Relaxed structures from a DFT study of these cases:
- a Si dangling bond (backed by two O and one Si) with added H near the interface of SiO2 on Si(111)
- a Si dangling bond (backed by two O and one Si) near the interface of SiO2 on Si(111)

They can include metastable forms and reference structures, such as a clean host or a free molecule. Learned potentials proposed many of the starting structures, and made any amorphous part.

A periodic cell (H7O85Si182, charge +1), relaxed in r2SCAN:
274
Lattice="11.5491 0 0 0 13.3358 0 -0.2515 0.7446 30.4363" pbc="T T T"
Si 9.537 3.623 0.539
Si 7.609 0.194 0.62
Si 9.587 10.266 0.644
Si 11.435 0.286 0.674
Si 1.951 3.45 0.718
Si 0.029 6.899 0.711
Si 3.743 6.931 0.714
Si 1.848 10.286 0.675
Si 5.603 10.339 0.666
Si 3.776 0.39 0.759
Si 5.666 3.596 0.787
Si 7.61 6.852 0.822
Si 7.588 9.17 1.312
Si 7.639 2.455 1.354
Si 11.453 2.51 1.42
Si 11.495 9.142 1.449
Si 1.845 12.522 1.413
Si 1.89 5.715 1.468
Si 5.651 5.814 1.547
Si 9.606 5.807 1.456
Si 3.741 9.158 1.478
Si 5.669 12.526 1.486
Si 9.54 12.474 1.458
Si 3.815 2.5 1.73
Si 7.641 2.449 3.741
Si 7.615 9.168 3.714
Si 11.47 2.492 3.798
Si 1.87 5.773 3.83
Si 9.59 5.799 3.808
Si 3.753 9.164 3.82
Si 11.492 9.152 3.799
Si 1.846 12.499 3.791
Si 5.687 12.5 3.841
Si 9.548 12.48 3.813
Si 5.674 5.815 3.877
Si 3.789 2.485 4.021
Si 7.637 4.678 4.53
Si 9.545 8.05 4.53
Si 1.822 1.363 4.644
Si 9.553 1.369 4.593
Si 11.488 4.692 4.629
Si 1.848 8.013 4.595
Si 5.693 8.067 4.558
Si 3.757 11.385 4.618
Si 7.618 11.367 4.582
Si 11.476 11.374 4.594
Si 5.739 1.367 4.66
Si 3.773 4.716 4.708
Si 7.64 4.632 6.887
Si 5.653 8.089 6.912
Si 9.609 8.077 6.903
Si 7.631 11.37 6.947
Si 1.834 1.355 7.003
Si 5.728 1.361 7.007
Si 9.554 1.365 6.96
Si -0.057 4.697 6.978
Si 3.775 4.708 7.035
Si 1.858 8.031 6.955
Si 3.768 11.379 6.983
Si 11.477 11.372 6.957
Si 7.627 6.926 7.359
Si 9.565 3.591 7.75
Si 7.643 0.244 7.772
Si 11.457 0.245 7.785
Si 3.779 0.264 7.786
Si 1.848 3.581 7.788
Si 5.713 3.595 7.765
Si -0.062 6.919 7.755
Si 3.778 6.93 7.775
Si 1.839 10.25 7.752
Si 5.709 10.283 7.768
Si 9.547 10.274 7.764
H 7.551 6.909 8.951
Si 1.855 3.591 10.135
Si 5.743 3.585 10.115
Si 9.549 3.585 10.103
Si -0.049 6.947 10.12
Si 3.782 6.944 10.127
Si 1.836 10.248 10.108
Si 5.695 10.269 10.132
Si 9.573 10.265 10.137
Si 7.636 13.57 10.124
Si 11.455 13.579 10.146
Si 3.782 0.264 10.155
Si 7.629 6.932 10.544
Si -0.084 2.479 10.899
Si 3.802 2.512 10.902
Si 7.65 2.453 10.906
Si 1.867 5.811 10.924
Si 9.626 5.79 10.943
Si 3.764 9.16 10.901
Si 1.841 12.462 10.897
Si 5.71 12.484 10.946
Si 5.636 5.77 10.989
Si -0.077 9.145 10.964
Si 7.636 9.232 10.987
Si 9.531 12.477 10.976
Si -0.079 2.48 13.245
Si 3.764 9.155 13.242
Si 1.834 12.441 13.244
Si 3.819 2.539 13.253
Si 7.668 2.454 13.254
Si 1.883 5.816 13.293
Si 5.677 5.785 13.343
Si 9.599 5.821 13.29
Si -0.092 9.133 13.343
Si 7.642 9.183 13.347
Si 5.71 12.483 13.317
Si 9.508 12.482 13.356
Si 1.889 1.366 13.862
Si 5.717 1.399 14.039
Si 7.668 4.684 13.965
Si 5.692 8.046 13.986
Si 3.769 11.359 14.048
Si 9.577 1.383 14.14
Si -0.036 4.69 14.061
Si 1.87 8.033 14.077
Si -0.115 11.371 14.09
Si 3.755 4.714 14.23
Si 9.522 8.013 14.162
Si 7.592 11.372 14.239
Si 1.929 1.345 16.148
Si 7.7 4.654 16.276
Si 5.693 8.044 16.302
Si 5.715 1.41 16.382
Si -0.012 4.713 16.406
Si 1.884 8.037 16.432
Si 3.741 11.345 16.396
Si 11.377 11.361 16.448
Si 9.607 1.406 16.535
Si 9.482 7.942 16.554
Si 3.771 4.728 16.674
Si 7.551 11.337 16.661
Si 1.768 10.275 17.122
Si 0.069 13.619 17.09
Si 3.799 13.585 17.053
Si 1.815 3.447 17.185
Si 5.805 3.635 17.181
Si 7.452 6.787 17.182
Si -0.034 6.929 17.198
Si 7.606 13.652 17.204
Si 9.622 3.676 17.267
Si 3.85 7.049 17.34
Si 5.554 10.159 17.311
Si 9.498 10.158 17.336
H 3.753 13.624 18.533
O 6.919 6.462 18.731
O 0.542 13.785 18.669
O 7.413 0.558 18.824
O 1.519 2.992 18.757
O 6.165 3.862 18.783
O 1.653 10.315 18.752
O 9.739 3.909 18.903
O 4.127 7.443 18.94
O 5.229 9.854 18.919
O 9.576 9.923 18.978
Si 0.164 6.832 19.531
Si 1.191 1.629 19.577
Si 6.57 5.164 19.674
H 1.204 5.848 19.909
Si 4.526 8.728 19.888
O 7.984 11.666 20.035
O 10.242 6.291 20.051
O 0.589 8.299 20.132
Si 9.529 4.831 20.236
Si 1.606 9.573 20.181
Si 8.027 13.272 20.17
O 2.535 1.086 20.284
Si 8.903 10.381 20.379
O 9.537 13.791 20.361
O 7.935 4.899 20.494
O 3.13 9.192 20.557
O 0.117 1.917 20.74
O 5.304 5.369 20.67
O 7.98 9.245 21.055
O 5.527 8.485 21.155
O 1.102 10.663 21.248
O 10.034 10.755 21.447
O 7.197 13.735 21.438
Si 10.627 0.907 21.46
O 4.775 1.389 21.539
O 10.173 4.183 21.546
Si 3.178 1.462 21.711
Si -0.133 11.31 22.045
O -0.152 12.922 21.97
O 2.727 2.961 22.144
Si 6.706 9.174 22.056
Si 5.18 5.521 22.279
Si 6.029 0.874 22.405
O 1.363 6.807 22.591
O 6.299 10.652 22.581
O 9.993 1.799 22.661
O 6.627 6.119 22.665
O 3.922 6.449 22.738
Si 10.443 3.353 22.893
O 2.662 13.772 22.86
H 0.574 7.197 22.973
O 5.114 4.117 23.077
O 0.435 3.396 23.279
O 5.554 13.001 23.338
O 6.621 2.024 23.355
Si 2.004 3.383 23.54
O 7.09 8.43 23.464
Si 2.543 6.343 23.605
O -0.021 10.851 23.574
Si 6.031 11.572 23.881
Si 7.012 6.908 24.007
Si 6 3.279 24.133
O 9.707 4.042 24.139
O 2.451 4.811 24.082
Si 2.283 0.704 24.422
O 8.414 6.349 24.627
O 2.38 2.294 24.675
O 0.756 13.613 24.682
O 7.224 4.075 24.792
O 4.82 11.031 24.797
O 7.337 11.743 24.838
O 2.295 10.869 24.934
H 9.867 13.067 24.858
O 5.78 6.617 25.043
O 2.38 7.164 25.001
Si 0.711 10.585 24.977
Si 8.639 4.785 25.061
O 0.566 9.023 25.306
O 5.044 2.831 25.355
O 3.31 13.234 25.372
Si 3.544 11.645 25.578
Si 11.108 13.064 25.626
Si 1.474 7.941 26.087
O 0.026 11.562 26.069
Si 7.543 11.976 26.429
O 9.074 4.674 26.616
Si 5.727 6.264 26.628
O 7.523 13.546 26.811
Si 5.092 3.244 26.916
O 8.945 11.296 26.877
O 10.92 13.986 26.931
O 5.798 4.701 27.025
O 0.355 7.121 26.953
O 7.036 7.032 27.143
O 2.477 8.604 27.177
O 6.37 11.254 27.248
O 3.757 11.414 27.169
O 4.359 6.793 27.272
O 3.628 3.312 27.572
O 5.912 2.121 27.73
O 8.479 2.42 27.806
O 10.929 3.169 27.795
O 10.638 9.37 27.787
Si 7.304 1.345 27.939
O 1.553 1.765 27.903
Si 9.412 3.722 27.88
Si -0.048 1.669 28.023
Si 3.761 8.083 28.013
O 4.906 9.217 28.048
Si 5.025 10.825 27.989
O 9.471 7.049 28.08
Si 10.913 7.78 28.058
Si 9.317 10.274 28.071
Si 7.973 7.627 28.277
O 8.076 9.24 28.251
Si 2.681 2.627 28.671
O 9.216 4.449 29.321
O 9.48 11.119 29.438
O 7.324 14.039 29.424
O 11.073 1.087 29.471
O 0.021 7.602 29.519
O 3.355 7.678 29.514
O 5.075 11.371 29.502
O 3.508 1.571 29.598
O 1.98 3.805 29.563
H 1.61 10.995 29.619
H 5.243 4.36 29.743
O 7.276 7.21 29.661

A periodic cell (H7O85Si182, charge -1), relaxed in r2SCAN:
274
Lattice="11.5491 0 0 0 13.3358 0 -0.2515 0.7446 30.4363" pbc="T T T"
Si 7.612 0.194 0.636
Si 9.539 3.624 0.557
Si 11.438 0.282 0.689
Si 1.953 3.452 0.735
Si 0.029 6.898 0.727
Si 3.752 6.935 0.734
Si 1.865 10.276 0.703
Si 5.609 10.332 0.685
Si 9.59 10.258 0.661
Si 3.78 0.388 0.774
Si 5.671 3.599 0.807
Si 7.613 6.852 0.839
Si 7.591 9.167 1.339
Si 7.643 2.454 1.376
Si 11.456 2.507 1.436
Si 1.85 12.519 1.43
Si 1.895 5.718 1.484
Si 9.606 5.806 1.481
Si 11.503 9.139 1.468
Si 3.758 9.153 1.522
Si 5.673 12.521 1.501
Si 9.542 12.468 1.471
Si 5.654 5.817 1.573
Si 3.818 2.499 1.746
Si 7.61 9.153 3.744
Si 7.647 2.461 3.767
Si 11.469 2.493 3.816
Si 1.873 5.775 3.849
Si 9.581 5.804 3.839
Si 11.493 9.139 3.82
Si 1.853 12.494 3.809
Si 9.55 12.474 3.826
Si 5.68 5.829 3.905
Si 3.794 9.141 3.869
Si 5.692 12.495 3.857
Si 3.792 2.488 4.037
Si 9.554 1.361 4.607
Si 7.627 4.683 4.572
Si 11.487 4.695 4.646
Si 1.862 8.016 4.614
Si 9.542 8.059 4.567
Si 3.764 11.374 4.634
Si 7.621 11.357 4.6
Si 11.481 11.367 4.604
Si 1.825 1.361 4.656
Si 5.742 1.364 4.67
Si 3.778 4.72 4.726
Si 5.725 8.053 4.672
Si 7.616 4.644 6.921
Si 9.591 8.087 6.925
Si 1.837 1.364 7.017
Si 5.721 1.351 7.018
Si 9.559 1.361 6.973
Si 11.469 4.709 6.994
Si 1.885 8.011 6.974
Si 5.858 7.972 7.035
Si 3.784 11.356 6.998
Si 7.622 11.358 6.967
Si 11.49 11.373 6.967
Si 3.772 4.723 7.055
Si 9.538 3.589 7.744
Si 11.481 6.942 7.746
Si 1.849 10.234 7.744
Si 3.778 0.246 7.781
Si 7.642 0.235 7.765
Si 11.464 0.242 7.78
Si 1.837 3.599 7.783
Si 5.703 3.58 7.754
Si 3.841 6.959 7.76
Si 5.713 10.219 7.756
Si 9.56 10.28 7.753
Si 7.899 6.773 7.879
H 9.262 5.979 8.462
Si 11.45 0.249 10.142
Si 1.841 3.6 10.132
Si 5.731 3.605 10.106
Si 9.54 3.607 10.093
Si -0.074 6.939 10.108
Si 3.773 6.931 10.11
Si 1.831 10.244 10.102
Si 5.699 10.275 10.118
Si 9.551 10.261 10.129
Si 7.629 13.577 10.12
Si 3.776 0.272 10.151
Si 7.591 6.954 10.207
Si 3.796 2.523 10.886
Si 7.645 2.464 10.887
Si 11.447 2.487 10.886
Si 1.851 5.826 10.908
Si 5.67 5.815 10.933
Si 9.546 5.837 10.866
Si -0.087 9.141 10.944
Si 3.766 9.154 10.877
Si 7.616 9.181 10.94
Si 1.837 12.462 10.882
Si 5.703 12.484 10.931
Si 9.525 12.473 10.959
Si -0.082 2.489 13.232
Si 3.814 2.542 13.237
Si 7.661 2.464 13.237
Si 9.591 5.829 13.222
Si 3.763 9.153 13.22
Si 1.83 12.444 13.23
Si 1.877 5.814 13.275
Si 5.683 5.791 13.288
Si -0.1 9.132 13.324
Si 7.641 9.178 13.297
Si 5.707 12.486 13.302
Si 9.503 12.487 13.338
Si 1.883 1.37 13.85
Si 7.67 4.699 13.94
Si 5.715 1.403 14.023
Si -0.056 4.705 14.034
Si 5.695 8.044 13.958
Si 3.766 11.357 14.029
Si 9.571 1.388 14.12
Si 1.866 8.034 14.056
Si 9.511 8.007 14.133
Si 11.429 11.37 14.073
Si 3.764 4.725 14.197
Si 7.589 11.361 14.208
Si 1.926 1.348 16.136
Si 7.694 4.66 16.255
Si 5.689 8.044 16.277
Si 5.713 1.414 16.367
Si -0.018 4.713 16.382
Si 1.882 8.038 16.414
Si 3.738 11.345 16.379
Si 11.375 11.364 16.433
Si 9.603 1.409 16.516
Si 9.474 7.949 16.529
Si 3.77 4.731 16.645
Si 7.547 11.338 16.633
Si 3.797 13.585 17.04
Si 1.766 10.276 17.107
Si 0.065 13.622 17.078
Si 1.812 3.454 17.167
Si 5.802 3.641 17.165
Si 9.616 3.68 17.248
Si 7.448 6.792 17.166
Si -0.043 6.931 17.177
Si 7.605 13.651 17.186
Si 3.849 7.05 17.32
Si 5.553 10.157 17.291
Si 9.493 10.163 17.319
H 3.753 13.618 18.52
O 1.521 2.998 18.749
O 6.917 6.471 18.725
O 1.651 10.313 18.744
O 0.534 13.79 18.666
O 7.418 0.551 18.815
O 6.152 3.867 18.777
O 9.733 3.907 18.893
O 4.129 7.44 18.93
O 5.235 9.853 18.91
O 9.568 9.94 18.972
Si 0.159 6.831 19.504
Si 1.191 1.635 19.56
Si 6.566 5.17 19.656
H 1.196 5.846 19.892
Si 4.529 8.726 19.869
O 10.242 6.288 20.05
O 0.592 8.291 20.13
O 7.977 11.672 20.07
Si 9.523 4.83 20.22
Si 1.609 9.565 20.165
Si 8.028 13.279 20.164
O 2.534 1.091 20.28
Si 8.903 10.384 20.375
O 9.54 13.791 20.363
O 7.929 4.904 20.485
O 3.134 9.19 20.548
O 0.126 1.919 20.738
O 5.307 5.375 20.67
O 5.527 8.487 21.149
O 7.986 9.245 21.058
O 1.108 10.652 21.244
O 10.039 10.747 21.447
O 7.2 13.768 21.429
Si 10.637 0.905 21.451
O 4.771 1.398 21.545
O 10.155 4.177 21.538
Si 3.172 1.468 21.705
Si -0.126 11.304 22.035
O -0.144 12.917 21.961
O 2.722 2.965 22.144
Si 6.707 9.17 22.05
Si 5.186 5.521 22.276
Si 6.031 0.882 22.401
O 1.374 6.808 22.595
O 6.303 10.646 22.587
O 10.01 1.793 22.662
O 6.632 6.112 22.672
O 3.932 6.45 22.748
Si 10.438 3.355 22.884
O 2.659 13.777 22.858
H 0.591 7.217 22.967
O 5.115 4.115 23.075
O 0.43 3.425 23.273
O 5.563 12.998 23.325
O 6.615 2.023 23.367
Si 1.998 3.39 23.538
O 7.09 8.424 23.46
Si 2.551 6.346 23.612
O -0.011 10.851 23.569
Si 6.038 11.573 23.881
Si 7.013 6.905 24.011
Si 5.994 3.282 24.14
O 9.695 4.033 24.133
O 2.459 4.812 24.085
Si 2.279 0.707 24.419
O 8.415 6.345 24.63
O 2.364 2.297 24.671
O 0.755 13.608 24.68
O 7.219 4.075 24.799
O 4.822 11.04 24.796
O 7.34 11.748 24.842
O 2.299 10.877 24.938
H 9.867 13.071 24.865
O 5.781 6.619 25.049
O 2.383 7.163 25.008
Si 0.716 10.587 24.974
Si 8.638 4.78 25.067
O 0.576 9.024 25.3
O 5.031 2.839 25.357
O 3.312 13.241 25.367
Si 3.549 11.652 25.583
Si 11.109 13.065 25.633
Si 1.476 7.943 26.095
O 0.026 11.559 26.065
Si 7.546 11.98 26.437
O 9.081 4.67 26.617
Si 5.725 6.265 26.637
O 7.528 13.551 26.814
Si 5.085 3.243 26.924
O 8.947 11.298 26.882
O 10.93 13.985 26.936
O 5.792 4.7 27.025
O 0.353 7.126 26.955
O 7.038 7.024 27.149
O 2.479 8.606 27.182
O 6.367 11.263 27.247
O 3.762 11.425 27.172
O 4.356 6.795 27.275
O 3.623 3.308 27.578
O 5.911 2.116 27.721
O 8.475 2.425 27.8
O 10.928 3.164 27.793
O 10.636 9.37 27.784
Si 7.305 1.346 27.95
O 1.556 1.768 27.908
Si 9.413 3.722 27.892
Si -0.044 1.668 28.037
Si 3.763 8.088 28.024
O 4.91 9.22 28.021
Si 5.027 10.829 27.998
O 9.471 7.05 28.076
Si 10.912 7.782 28.07
Si 9.315 10.272 28.079
O 8.071 9.237 28.231
Si 7.972 7.625 28.287
Si 2.681 2.626 28.69
O 9.218 4.448 29.328
O 9.473 11.109 29.446
O 7.325 14.043 29.429
O 11.074 1.085 29.478
O 0.018 7.603 29.525
O 3.366 7.696 29.523
O 5.076 11.357 29.51
O 3.511 1.567 29.604
O 1.978 3.806 29.571
H 1.643 10.983 29.646
O 7.278 7.218 29.667
H 5.25 4.361 29.761

A periodic cell (H7O85Si182, net moment 1 μB), relaxed in r2SCAN:
274
Lattice="11.5491 0 0 0 13.3358 0 -0.2515 0.7446 30.4363" pbc="T T T"
Si 9.534 3.624 0.542
Si 7.605 0.192 0.617
Si 9.584 10.267 0.642
Si 11.432 0.288 0.679
Si 1.948 3.452 0.722
Si 0.026 6.9 0.71
Si 3.74 6.932 0.715
Si 1.846 10.294 0.654
Si 5.603 10.339 0.668
Si 3.773 0.391 0.763
Si 5.662 3.597 0.786
Si 7.607 6.853 0.824
Si 7.635 2.45 1.346
Si 7.587 9.172 1.317
Si 11.45 2.511 1.426
Si 11.5 9.148 1.435
Si 1.841 12.524 1.416
Si 1.887 5.717 1.473
Si 9.604 5.808 1.459
Si 3.732 9.164 1.465
Si 5.666 12.526 1.49
Si 9.536 12.474 1.46
Si 5.647 5.815 1.552
Si 3.812 2.502 1.734
Si 7.637 2.447 3.731
Si 7.613 9.165 3.719
Si 11.466 2.494 3.805
Si 1.866 5.774 3.836
Si 9.583 5.802 3.812
Si 3.747 9.165 3.805
Si 11.493 9.155 3.783
Si 1.843 12.501 3.795
Si 5.684 12.499 3.845
Si 9.544 12.48 3.816
Si 5.675 5.819 3.882
Si 3.787 2.489 4.025
Si 7.634 4.669 4.529
Si 9.553 8.056 4.527
Si 1.82 1.365 4.647
Si 9.547 1.369 4.594
Si 11.482 4.696 4.633
Si 1.844 8.018 4.591
Si 5.682 8.073 4.557
Si 3.753 11.382 4.617
Si 7.614 11.364 4.585
Si 11.473 11.373 4.594
Si 5.737 1.367 4.66
Si 3.772 4.72 4.711
Si 7.638 4.646 6.872
Si 5.661 8.082 6.899
Si 9.595 8.069 6.884
Si 1.832 1.357 7.008
Si 5.727 1.365 7.009
Si 9.55 1.371 6.963
Si 3.776 4.712 7.04
Si 11.485 4.701 6.983
Si 1.854 8.028 6.955
Si 3.769 11.374 6.985
Si 7.628 11.365 6.952
Si 11.47 11.368 6.959
Si 7.623 6.925 7.331
Si 9.553 3.597 7.749
Si 7.641 0.242 7.771
Si 11.452 0.244 7.784
Si 3.779 0.262 7.783
Si 1.846 3.587 7.788
Si 5.72 3.601 7.764
Si 3.782 6.938 7.773
Si 11.475 6.928 7.753
Si 1.836 10.247 7.75
Si 5.707 10.271 7.768
Si 9.545 10.26 7.763
H 7.602 6.922 8.953
Si 1.855 3.594 10.138
Si 5.742 3.597 10.115
Si 9.549 3.598 10.105
Si -0.059 6.94 10.12
Si 3.787 6.938 10.128
Si 1.835 10.244 10.109
Si 5.704 10.264 10.133
Si 9.561 10.26 10.137
Si 7.635 13.573 10.126
Si 11.453 13.581 10.148
Si 3.783 0.265 10.156
Si 7.629 6.935 10.599
Si -0.087 2.483 10.898
Si 3.804 2.516 10.901
Si 7.65 2.459 10.901
Si 1.866 5.816 10.924
Si 3.768 9.157 10.896
Si 1.841 12.461 10.892
Si 5.71 12.479 10.945
Si 5.647 5.78 10.996
Si 9.615 5.797 10.962
Si -0.082 9.141 10.958
Si 7.634 9.221 11.004
Si 9.53 12.474 10.974
Si -0.074 2.485 13.247
Si 3.769 9.153 13.239
Si 1.835 12.441 13.241
Si 3.819 2.54 13.254
Si 7.669 2.458 13.253
Si 1.885 5.812 13.295
Si 5.673 5.783 13.339
Si 9.611 5.814 13.294
Si -0.092 9.13 13.339
Si 7.643 9.195 13.349
Si 5.714 12.484 13.318
Si 9.508 12.485 13.356
Si 1.89 1.365 13.862
Si 5.72 1.401 14.036
Si 7.67 4.69 13.96
Si 5.698 8.044 13.981
Si 3.772 11.357 14.043
Si 9.579 1.385 14.136
Si -0.03 4.69 14.075
Si 1.872 8.033 14.071
Si -0.114 11.368 14.085
Si 3.757 4.713 14.237
Si 9.52 8.012 14.156
Si 7.595 11.378 14.25
Si 1.931 1.347 16.149
Si 7.703 4.653 16.272
Si 5.693 8.044 16.298
Si 5.718 1.411 16.379
Si -0.002 4.708 16.416
Si 1.887 8.036 16.427
Si 3.743 11.344 16.392
Si 11.38 11.361 16.443
Si 9.609 1.407 16.531
Si 9.483 7.946 16.549
Si 3.773 4.725 16.678
Si 7.553 11.344 16.668
Si 1.771 10.273 17.118
Si 0.07 13.619 17.089
Si 3.801 13.584 17.051
Si 1.822 3.447 17.195
Si 5.809 3.635 17.181
Si 7.454 6.788 17.177
Si -0.033 6.93 17.195
Si 7.608 13.656 17.208
Si 9.625 3.676 17.266
Si 3.852 7.047 17.338
Si 5.557 10.159 17.31
Si 9.5 10.161 17.334
H 3.758 13.62 18.531
O 6.923 6.464 18.732
O 0.537 13.782 18.674
O 7.418 0.569 18.831
O 1.532 2.985 18.769
O 6.169 3.859 18.787
O 1.655 10.309 18.752
O 9.737 3.904 18.907
O 4.125 7.443 18.943
O 5.23 9.856 18.922
O 9.582 9.932 18.981
Si 0.165 6.831 19.524
Si 1.193 1.621 19.578
Si 6.574 5.165 19.669
H 1.201 5.844 19.908
Si 4.526 8.728 19.885
O 7.983 11.67 20.045
O 10.244 6.289 20.054
O 0.594 8.293 20.142
Si 9.529 4.83 20.234
Si 1.608 9.569 20.179
Si 8.029 13.276 20.172
O 2.533 1.07 20.292
Si 8.905 10.385 20.378
O 9.54 13.79 20.371
O 7.936 4.903 20.498
O 3.133 9.194 20.563
O 0.124 1.916 20.747
O 5.307 5.372 20.668
O 7.983 9.248 21.055
O 5.528 8.483 21.156
O 1.102 10.66 21.247
O 7.2 13.739 21.444
Si 10.633 0.906 21.464
O 4.775 1.388 21.543
O 10.169 4.182 21.549
O 10.031 10.758 21.453
Si 3.177 1.455 21.713
Si -0.131 11.308 22.043
O -0.146 12.921 21.974
O 2.725 2.953 22.148
Si 6.707 9.173 22.052
Si 5.184 5.522 22.274
Si 6.03 0.874 22.407
O 1.363 6.793 22.595
O 6.297 10.65 22.579
O 10.002 1.797 22.668
O 6.629 6.119 22.666
O 3.926 6.449 22.74
Si 10.444 3.355 22.894
O 2.666 13.766 22.868
H 0.583 7.205 22.972
O 5.116 4.116 23.071
O 0.436 3.409 23.284
O 5.554 13 23.338
O 6.619 2.022 23.361
Si 2.005 3.382 23.543
O 7.092 8.43 23.462
Si 2.548 6.339 23.607
O -0.018 10.85 23.574
Si 6.032 11.57 23.878
Si 7.013 6.909 24.006
Si 5.997 3.281 24.133
O 9.704 4.04 24.14
O 2.464 4.806 24.085
Si 2.284 0.702 24.428
O 8.414 6.349 24.627
O 2.374 2.292 24.679
O 0.758 13.608 24.686
O 7.221 4.077 24.79
O 4.82 11.03 24.795
O 7.339 11.74 24.833
O 2.296 10.871 24.935
H 9.869 13.065 24.859
O 5.78 6.618 25.041
O 2.382 7.161 25.002
Si 0.713 10.584 24.976
Si 8.637 4.784 25.063
O 0.57 9.021 25.3
O 5.036 2.838 25.352
O 3.312 13.234 25.378
Si 3.546 11.644 25.581
Si 11.109 13.061 25.63
Si 1.475 7.94 26.087
O 0.027 11.557 26.07
Si 7.544 11.973 26.425
O 9.069 4.671 26.616
Si 5.725 6.264 26.627
O 7.521 13.543 26.805
Si 5.087 3.244 26.916
O 0.353 7.121 26.949
O 8.946 11.293 26.871
O 10.922 13.981 26.934
O 5.795 4.701 27.022
O 7.035 7.03 27.141
O 2.477 8.605 27.175
O 6.369 11.247 27.237
O 3.759 11.411 27.17
O 4.356 6.795 27.266
O 3.624 3.31 27.572
O 5.911 2.118 27.72
O 8.476 2.416 27.803
O 10.925 3.166 27.784
O 10.637 9.369 27.785
Si 7.302 1.341 27.938
O 1.552 1.767 27.901
Si 9.409 3.719 27.881
Si -0.049 1.669 28.026
Si 3.759 8.082 28.016
O 4.905 9.215 28.047
Si 5.029 10.823 27.991
O 9.469 7.048 28.072
Si 10.911 7.779 28.059
Si 9.316 10.273 28.069
O 8.073 9.238 28.239
Si 7.971 7.625 28.277
Si 2.678 2.627 28.676
O 9.218 4.447 29.319
O 9.471 11.122 29.432
O 7.318 14.029 29.417
O 11.069 1.093 29.472
O 0.02 7.596 29.515
O 3.351 7.67 29.511
O 5.087 11.374 29.498
O 3.506 1.57 29.597
O 1.975 3.806 29.563
H 1.609 11.024 29.597
H 5.233 4.361 29.743
O 7.275 7.213 29.659
